Relaxed structures: amorphous Si50K28P22 oxide

A learned potential made each cell by melting and quenching, and DFT then relaxed it at 0 K.

A cell of the glass, with its volume free (K10O61P8Si18), relaxed in r2SCAN+rVV10:
97
Lattice="11.5175 0 0 0 11.5175 0 0 0 11.5175" pbc="T T T"
O 2.522 8.208 0.035
O 3.21 5.64 0.348
Si 1.971 6.717 0.403
P 9.073 5.607 0.646
O 8.038 4.356 0.703
O 2.782 10.622 0.833
P 3.416 9.279 0.857
O 5.597 6.03 0.963
O 10.393 5.097 1.069
K 9.725 9.246 1.19
O 7.494 1.843 1.274
O 1.676 3.36 1.307
P 4.395 5.276 1.317
O 6.42 10.822 1.331
O 10.754 1.349 1.361
O 4.467 3.736 1.399
O 8.51 6.786 1.364
O 1.282 6.615 1.838
Si 7.682 3.343 1.916
Si 6.583 0.72 2.057
O 3.743 8.658 2.18
O 5.113 1.383 2.275
K 6.391 8.215 2.3
P 11.321 0.959 2.649
P 1.826 2.948 2.701
O 6.397 3.684 2.824
O 3.85 5.604 2.763
O 1.289 1.456 2.917
Si 4.895 2.893 2.924
O 11.383 10.973 2.894
O 8.909 3.378 2.992
O 0.313 8.575 3.226
O 3.215 2.834 3.297
Si 0.951 7.121 3.315
O 7.268 0.476 3.506
O 8.708 9.001 3.556
O 1.013 3.798 3.719
K 3.961 10.783 3.812
O 10.585 1.54 3.908
O 11.357 6.121 4.014
K 8.597 6.353 3.994
Si 0.415 9.943 4.127
Si 3.63 6.203 4.246
Si 9.53 2.723 4.309
O 2.269 7.068 4.26
O 5.16 2.628 4.578
O 4.987 7 4.614
Si 0.162 4.725 4.763
O 1.757 10.307 4.793
Si 9.123 9.476 4.983
Si 7.609 0.595 5.076
O 10.308 3.919 5.093
O 5.811 9.278 5.142
O 3.426 4.95 5.244
O 10.714 9.86 5.208
O 8.498 1.979 5.298
O 8.452 10.861 5.584
P 5.307 8.049 5.803
O 6.319 0.777 6.015
Si 5.165 1.901 5.986
O 0.998 5.033 6.108
O 8.896 8.295 6.116
O 3.781 1.001 6.284
O 2.132 2.802 6.329
Si 2.472 4.43 6.446
O 6.516 7.254 6.51
O 4.174 8.059 6.762
P 2.579 1.534 7.142
O 5.315 2.923 7.226
Si 7.819 7.903 7.248
K 1.948 9.214 7.197
K 10.431 0.204 7.331
O 1.52 0.554 7.383
O 3.355 4.599 7.781
O 8.432 6.716 8.182
O 7.441 9.149 8.186
Si 4.292 3.404 8.44
O 3.2 2.091 8.466
O 1.885 6.891 8.585
O 10.941 6.734 8.889
O 0.742 4.597 8.998
P 0.827 6.063 9.224
K 4.521 6.746 9.31
O 8.903 11.144 9.319
Si 9.439 6.963 9.438
Si 8.236 9.743 9.518
K 7.153 1.992 9.817
O 4.955 3.713 9.798
O 9.311 8.504 9.922
O 5.484 0.242 10.52
O 9.056 5.871 10.584
O 7.165 9.598 10.745
O 0.882 6.302 10.817
K 11.335 3.263 11.06
K 3.476 1.623 11.306
Si 5.899 10.468 11.281
O 4.744 9.28 11.48

A cell of the glass, with its volume free (K10O61P8Si18), relaxed in r2SCAN+rVV10:
97
Lattice="11.5119 0 0 0 11.5119 0 0 0 11.5119" pbc="T T T"
O 10.704 7.436 0.136
O 1.106 10.175 0.236
Si 4.972 4.525 0.268
O 10.133 10.473 0.572
O 8.675 2.698 0.766
O 5.287 8.416 0.798
K 3.546 11.169 0.759
O 5.39 3.173 0.887
Si 8.553 10.885 1.048
P 0.011 10.215 1.194
O 5.085 5.802 1.328
O 1.781 1.427 1.533
O 10.875 1.899 1.533
P 10.855 7.404 1.694
O 8.057 9.613 1.941
P 9.288 2.083 1.967
Si 5.356 7.258 1.954
O 11.353 8.873 2.064
O 8.822 0.576 2.153
O 0.207 6.373 2.242
O 9.416 7.372 2.26
P 0.572 1.28 2.386
O 0.148 11.203 2.417
O 6.896 7.234 2.47
Si 8.111 8.243 2.749
K 6.962 4.132 2.901
O 2.948 9.973 3.021
O 4.393 7.65 3.172
O 9.228 2.774 3.282
O 0.595 1.74 3.786
Si 3.607 8.889 3.915
K 11.438 4.466 4.007
K 3.179 0.856 4.079
O 5.028 2.632 4.264
O 8.185 8.563 4.327
O 2.241 5.498 4.802
O 2.481 8.059 4.865
K 11.421 9.259 4.911
O 4.663 9.545 5.001
O 5.477 4.76 5.431
O 10.623 6.688 5.383
O 6.294 7.132 5.543
P 5.182 3.25 5.581
O 8.568 5.188 5.575
P 2.498 6.686 5.605
Si 7.514 8.167 5.747
O 5.676 0.221 6.132
K 9.19 2.409 6.205
P 9.488 6.186 6.203
O 10.171 11.355 6.239
Si 5.394 10.152 6.288
O 6.363 2.672 6.426
Si 5.399 6.094 6.356
O 3.876 6.663 6.369
O 3.906 3.204 6.512
O 6.859 9.443 6.49
O 2.78 0.795 6.686
O 8.639 7.5 6.693
O 1.472 6.907 6.772
O 0.902 10.592 7.153
Si 6.243 1.23 7.312
P 10.927 11.091 7.493
Si 3.505 1.993 7.564
O 9.984 5.648 7.604
O 4.553 9.922 7.646
Si 1.672 0.472 7.922
O 5.797 5.782 7.873
O 7.498 0.809 8.106
O 0.072 0.968 8.138
O 4.914 1.568 8.251
Si 1.706 7.186 8.352
O 2.575 8.508 8.512
O 2.277 2.103 8.591
O 10.266 10.355 8.602
O 8.795 3.505 8.802
Si 3.442 9.819 8.81
Si 9.202 5 8.928
O 2.53 5.907 8.967
K 7.834 9.762 9.075
O 2.538 11.12 9.056
O 0.326 7.314 9.201
O 7.988 6.071 9.298
Si 6.389 6.035 9.37
O 5.85 7.512 9.849
K 9.534 1.229 9.855
O 10.319 5.295 10.118
O 4.276 9.579 10.2
O 5.845 4.948 10.422
K 6.772 2.154 10.486
Si 11.351 6.448 10.485
Si 2.672 5.849 10.594
Si 4.719 8.157 10.822
K 1.202 2.855 10.892
O 3.417 7.215 11.015
O 3.422 4.56 11.171
O 1.152 5.757 11.152
O 7.722 11.228 11.297
